Crystal record: Cu2Ga4S6IBr (P1)

Cu2Ga4S6IBr was built from CuGa2S3Br (Cm; itself a constructed crystal) by replacing 50% of the Br by I in an ordered pattern.

Method
The geometry is from r2SCAN (VASP, 500 eV cutoff). Single-point runs followed with the hybrid HSE06 (VASP). Values from PBEsol (GPAW) follow a separate relaxation.

Computing times, on virtual CPUs of a shared Intel Xeon server
Method | k-points | One run
r2SCAN (VASP) | 5×5×4 | not given
r2SCAN (GPAW) | 5×5×4 | 8.2 min on 8 CPUs
PBEsol (GPAW) | 5×5×4 | 2.8 min on 8 CPUs
TASK (GPAW) | 5×5×4 | 5.4 min on 8 CPUs
HSE06 (VASP) | 3×3×3 | not given
One run is the wall time to compute the 14-atom cell from scratch, at fixed geometry with those k-points, plus any analysis of its bands, orbitals and charges, which differs between methods.

Spin-orbit coupling is left out of the properties listed below, though the crystal holds I. The formation energy's elemental references include the Br2 molecule, the I2 molecule and the S8 molecule.

Structure
The crystal is triclinic (P1). Its primitive cell in extended XYZ format, in Å:
14
Lattice="-6.3128 1.8567 0.0041 0.0003 7.4277 -0.0008 1.0702 -3.713 -6.5963" pbc="T T T"
S -4.826 -0.007 -5.318
S -4.85 3.721 -5.298
S -1.976 5.576 -3.612
S -1.993 1.855 -3.601
S -5.466 5.567 -2.063
S -5.404 1.86 -2.092
Cu -6.306 1.85 -0.007
Cu -5.246 1.862 -6.567
Ga -2.595 0.005 -4.854
Ga -2.616 3.714 -4.835
Ga 0.359 5.569 -3.288
Ga 0.335 1.858 -3.282
I -2.575 7.425 -0.504
Br -2.551 3.714 -0.321

Properties
Property | r2SCAN | HSE06 | PBEsol
Band gap (eV) | 1.25 | 2.18 | 0.79
Formation energy (eV/atom) | −0.752 | n/a | −0.647
Volume per atom (Å³) | 22.09 | n/a | 21.83
Harmonic-mean electron mass (m_e) | 0.241 | n/a | 0.197

In r2SCAN the gap is nearly direct in this ordered cell; the valence edge is mainly Cu d and S p; the conduction edge is mainly Ga s and S s.

Stability
At 0 K, the machine-learned potential PET-OMAD-S finds no imaginary vibration in a supercell of 28 atoms.